Relaxed structures: Cmcm ZrSi2(001) on P63/mmc BaAgP(11-20)

5 cells of ZrSi2(001) on 2 of BaAgP(11-20), with [5-10] along [1-10-1]; the film is strained by +4.9% and −3.7% in the plane and +0.1% along its normal. The learned potential PET-MAD placed the film on the substrate, for up to three pairs of terminations. DFT then relaxed up to 6 Å on each side of the interface, with the rest of the substrate held and the rest of the film rigid, and the same atoms of each slab alone.

The interface (40 Ag, 40 Ba, 40 P, 70 Si and 35 Zr atoms), relaxed in r2SCAN+rVV10:
225
Lattice="7.7661 8.8647 0 -7.7661 8.8647 0 0 0 48" pbc="T T F"
P -1.508 2.217 7.246
Ba 3.882 4.432 7.211
P 1.509 6.65 7.248
Ba -3.88 8.866 7.21
Ba 3.886 8.866 7.21
P -1.508 11.082 7.246
Ba 3.882 13.297 7.211
P 1.509 15.515 7.248
Ag 0.922 2.214 7.505
Ag -0.923 6.64 7.506
Ag 0.922 11.079 7.505
Ag -0.923 15.504 7.506
P -2.617 6.652 9.412
P 5.149 6.652 9.412
P -5.147 11.085 9.413
P 2.619 11.085 9.413
Ba -0.002 4.43 9.525
Ag -5.206 6.647 9.527
Ag 2.56 6.647 9.527
Ba 0 8.863 9.519
Ba 7.766 8.863 9.519
Ag -2.557 11.081 9.525
Ag 5.209 11.081 9.525
Ba -0.002 13.294 9.525
P -1.294 2.216 11.735
Ag 1.294 2.216 11.735
Ba -3.883 4.432 11.735
Ba 3.883 4.432 11.735
Ag -1.294 6.648 11.735
P 1.294 6.649 11.735
Ba -3.883 8.865 11.735
Ba 3.883 8.865 11.735
P -1.294 11.081 11.735
Ag 1.294 11.081 11.735
Ag -1.294 15.513 11.735
P 1.294 15.513 11.735
Ba 0 0 13.976
Ba 0 4.432 13.976
Ag -5.177 6.648 13.976
P -2.589 6.649 13.976
Ag 2.589 6.649 13.976
P 5.177 6.648 13.976
Ba 0 8.865 13.976
P -5.177 11.081 13.976
Ag -2.589 11.081 13.976
P 2.589 11.081 13.976
Ag 5.177 11.081 13.976
Ba 0 13.297 13.976
P -1.294 2.216 16.218
Ag 1.294 2.216 16.218
Ba -3.883 4.432 16.218
Ba 3.883 4.432 16.218
Ag -1.294 6.648 16.218
P 1.294 6.649 16.218
Ba -3.883 8.865 16.218
Ba 3.883 8.865 16.218
P -1.294 11.081 16.218
Ag 1.294 11.081 16.218
Ag -1.294 15.513 16.218
P 1.294 15.513 16.218
Ba 0 0 18.46
Ba 0 4.432 18.46
Ag -5.177 6.648 18.46
P -2.589 6.649 18.46
Ag 2.589 6.649 18.46
P 5.177 6.648 18.46
Ba 0 8.865 18.46
P -5.177 11.081 18.46
Ag -2.589 11.081 18.46
P 2.589 11.081 18.46
Ag 5.177 11.081 18.46
Ba 0 13.297 18.46
P -1.294 2.216 20.702
Ag 1.294 2.216 20.702
Ba -3.883 4.432 20.702
Ba 3.883 4.432 20.702
Ag -1.294 6.648 20.702
P 1.294 6.649 20.702
Ba -3.883 8.865 20.702
Ba 3.883 8.865 20.702
P -1.294 11.081 20.702
Ag 1.294 11.081 20.702
Ag -1.294 15.513 20.702
P 1.294 15.513 20.702
Ba -0.022 4.441 22.927
Ag -5.17 6.644 22.942
Ag 2.595 6.655 22.942
Ba 0.023 8.873 22.923
Ba 7.744 8.858 22.927
P -5.168 11.082 22.921
Ag -2.589 11.082 22.898
P 2.624 11.082 22.903
Ba 0.024 13.291 22.923
P 5.168 6.635 22.972
P -2.598 6.665 22.972
Ag 5.161 11.082 22.978
Ag 1.316 11.084 25.033
Ag 1.292 2.218 25.109
Ba -3.895 8.909 25.146
P -1.306 11.083 25.096
Ba -3.895 13.257 25.146
P -1.255 2.219 25.161
P 1.305 6.607 25.172
Ag -1.261 6.731 25.171
Ag -1.261 15.436 25.171
P 1.305 15.559 25.171
Ba -3.823 4.51 25.357
Ba 3.941 8.793 25.355
P 2.646 11.084 27.137
Ba 0.088 8.966 27.297
Ag -2.577 11.084 27.288
Ba 0.088 13.202 27.297
Ba 0.107 4.405 27.367
Ag 2.488 6.516 27.418
Ag -5.279 6.787 27.418
Ba -7.66 8.897 27.367
Ag 5.303 11.081 27.367
P 5.051 6.143 27.595
P -2.715 7.164 27.596
P -5.12 11.085 27.557
Si -1.902 3.871 29.549
Si -1.588 7.378 29.543
Zr -3.883 9.264 29.524
Si 5.865 9.439 29.549
Si -1.548 11.087 29.508
Zr -3.883 12.91 29.524
Si -1.587 14.795 29.542
Zr 3.581 11.088 29.613
Si 1.721 2.222 29.687
Zr -3.915 5.725 29.753
Si 1.694 5.864 29.762
Si -6.072 7.445 29.763
Zr 3.851 7.584 29.752
Si 1.672 9.227 29.919
Si 1.672 12.948 29.919
Si -3.016 11.087 31.35
Zr -0.59 2.222 31.358
Si 1.681 4.011 31.368
Zr -0.62 5.689 31.394
Si 4.726 5.777 31.437
Si -3.041 7.533 31.437
Si -6.085 9.299 31.369
Zr -0.634 9.284 31.383
Zr -0.634 12.89 31.383
Zr -0.62 16.485 31.393
Si -3.076 3.911 31.515
Si 1.622 7.497 31.534
Si 4.689 9.399 31.514
Si 1.557 11.087 31.497
Si 1.622 14.676 31.534
Si 1.635 2.222 33.243
Si -1.537 11.087 33.246
Si -1.51 3.97 33.284
Si 1.623 5.74 33.312
Zr -3.924 5.775 33.293
Si -1.515 7.514 33.255
Zr 3.842 7.534 33.293
Si -6.143 7.569 33.313
Zr -3.904 9.319 33.252
Si 1.598 9.312 33.331
Si 6.255 9.339 33.283
Zr -3.904 12.855 33.252
Si 1.598 12.862 33.331
Si -1.515 14.661 33.255
Zr 3.811 11.087 33.353
Zr -0.572 2.222 35.123
Si -3.016 3.996 35.123
Si 1.647 3.996 35.123
Zr -0.572 5.768 35.123
Si 4.75 5.769 35.123
Si -3.016 7.541 35.123
Si 1.648 7.542 35.123
Si -6.119 9.315 35.123
Zr -0.572 9.314 35.123
Si 4.75 9.314 35.123
Si -3.016 11.087 35.123
Si 1.647 11.087 35.123
Zr -0.572 12.86 35.123
Si 1.647 14.633 35.123
Zr -0.572 16.406 35.123
Si 1.606 2.219 36.921
Zr -3.937 5.767 36.938
Si 1.606 5.765 36.921
Si -6.16 7.538 36.921
Zr 3.829 7.54 36.938
Zr -3.937 9.313 36.938
Si 1.606 9.311 36.921
Zr 3.829 11.085 36.938
Zr -3.937 12.858 36.938
Si 1.606 12.856 36.921
Si -1.43 3.996 36.96
Si -1.43 7.541 36.96
Si 6.336 9.314 36.96
Si -1.43 11.087 36.96
Si -1.43 14.633 36.96
Si -2.942 3.995 38.761
Si 1.635 3.994 38.806
Si 4.824 5.768 38.761
Si -2.942 7.541 38.761
Si 1.635 7.54 38.806
Si -6.131 9.313 38.806
Si 4.824 9.314 38.761
Si -2.942 11.087 38.761
Si 1.635 11.085 38.806
Si 1.635 14.631 38.806
Zr -0.599 2.221 38.883
Zr -0.599 5.767 38.883
Zr -0.599 9.313 38.883
Zr -0.599 12.859 38.883
Zr -0.599 16.405 38.883
Si 1.705 2.219 40.486
Zr -3.93 5.766 40.489
Si 1.705 5.765 40.486
Si -6.061 7.538 40.486
Zr 3.836 7.539 40.489
Zr -3.93 9.312 40.489
Si 1.705 9.311 40.486
Zr 3.836 11.085 40.489
Zr -3.93 12.858 40.489
Si 1.705 12.857 40.486
Si -1.778 3.993 40.799
Si -1.778 7.539 40.799
Si 5.988 9.312 40.799
Si -1.778 11.085 40.799
Si -1.778 14.631 40.799

The strained slab of Cmcm ZrSi2(001) alone (70 Si and 35 Zr atoms), relaxed in r2SCAN+rVV10:
105
Lattice="7.7661 8.8647 0 -7.7661 8.8647 0 0 0 25.6" pbc="T T F"
Si -1.768 4 7.129
Si -1.768 7.545 7.129
Si 5.997 9.318 7.129
Si -1.769 11.091 7.129
Si -1.769 14.637 7.129
Si 1.702 2.227 7.389
Zr -3.905 5.772 7.391
Si 1.702 5.772 7.389
Si -6.064 7.545 7.389
Zr 3.861 7.545 7.391
Zr -3.905 9.318 7.391
Si 1.702 9.318 7.389
Zr 3.861 11.091 7.391
Zr -3.905 12.864 7.391
Si 1.702 12.864 7.389
Zr -0.613 2.227 9.033
Zr -0.613 5.772 9.033
Zr -0.613 9.318 9.033
Zr -0.613 12.864 9.033
Zr -0.613 16.41 9.033
Si -2.986 4 9.136
Si 1.641 4 9.082
Si 4.78 5.773 9.135
Si -2.986 7.545 9.136
Si 1.641 7.546 9.082
Si -6.125 9.318 9.082
Si 4.78 9.318 9.136
Si -2.986 11.091 9.136
Si 1.641 11.091 9.082
Si 1.641 14.637 9.082
Si -1.492 4 10.948
Si -1.492 7.545 10.948
Si 6.274 9.318 10.948
Si -1.492 11.091 10.948
Si -1.492 14.637 10.948
Si 1.619 2.227 10.951
Zr -3.917 5.773 10.968
Si 1.619 5.772 10.951
Si -6.147 7.545 10.951
Zr 3.849 7.545 10.968
Zr -3.917 9.319 10.968
Si 1.619 9.318 10.951
Zr 3.849 11.091 10.968
Zr -3.917 12.864 10.968
Si 1.619 12.864 10.951
Zr -0.561 2.227 12.801
Si -3.005 4 12.802
Si 1.659 4 12.802
Zr -0.561 5.772 12.801
Si 4.761 5.773 12.802
Si -3.005 7.546 12.802
Si 1.658 7.546 12.802
Si -6.107 9.319 12.802
Zr -0.561 9.318 12.801
Si 4.761 9.319 12.802
Si -3.005 11.092 12.802
Si 1.658 11.092 12.802
Zr -0.561 12.864 12.801
Si 1.658 14.638 12.802
Zr -0.561 16.41 12.801
Si 1.617 2.223 14.599
Si -1.419 4 14.638
Zr -3.926 5.771 14.617
Si 1.617 5.769 14.599
Si -6.149 7.542 14.599
Si -1.419 7.546 14.638
Zr 3.84 7.544 14.617
Zr -3.926 9.317 14.617
Si 1.617 9.315 14.599
Si 6.347 9.319 14.638
Si -1.419 11.092 14.638
Zr 3.84 11.09 14.617
Zr -3.926 12.863 14.617
Si 1.617 12.861 14.599
Si -1.419 14.638 14.638
Si -2.931 3.999 16.439
Si 4.835 5.772 16.439
Si -2.931 7.545 16.439
Si 4.835 9.318 16.439
Si -2.931 11.091 16.439
Si 1.646 3.998 16.485
Si 1.646 7.544 16.485
Si -6.12 9.317 16.485
Si 1.646 11.09 16.485
Si 1.646 14.636 16.485
Zr -0.588 2.226 16.561
Zr -0.588 5.771 16.561
Zr -0.588 9.317 16.561
Zr -0.588 12.863 16.561
Zr -0.588 16.409 16.561
Si 1.716 2.223 18.165
Zr -3.919 5.771 18.167
Si 1.716 5.769 18.165
Si -6.05 7.542 18.165
Zr 3.847 7.544 18.167
Zr -3.919 9.316 18.167
Si 1.716 9.315 18.165
Zr 3.847 11.089 18.167
Zr -3.919 12.862 18.167
Si 1.716 12.861 18.165
Si -1.767 3.998 18.478
Si -1.767 7.544 18.478
Si 5.999 9.317 18.478
Si -1.767 11.089 18.478
Si -1.767 14.635 18.478
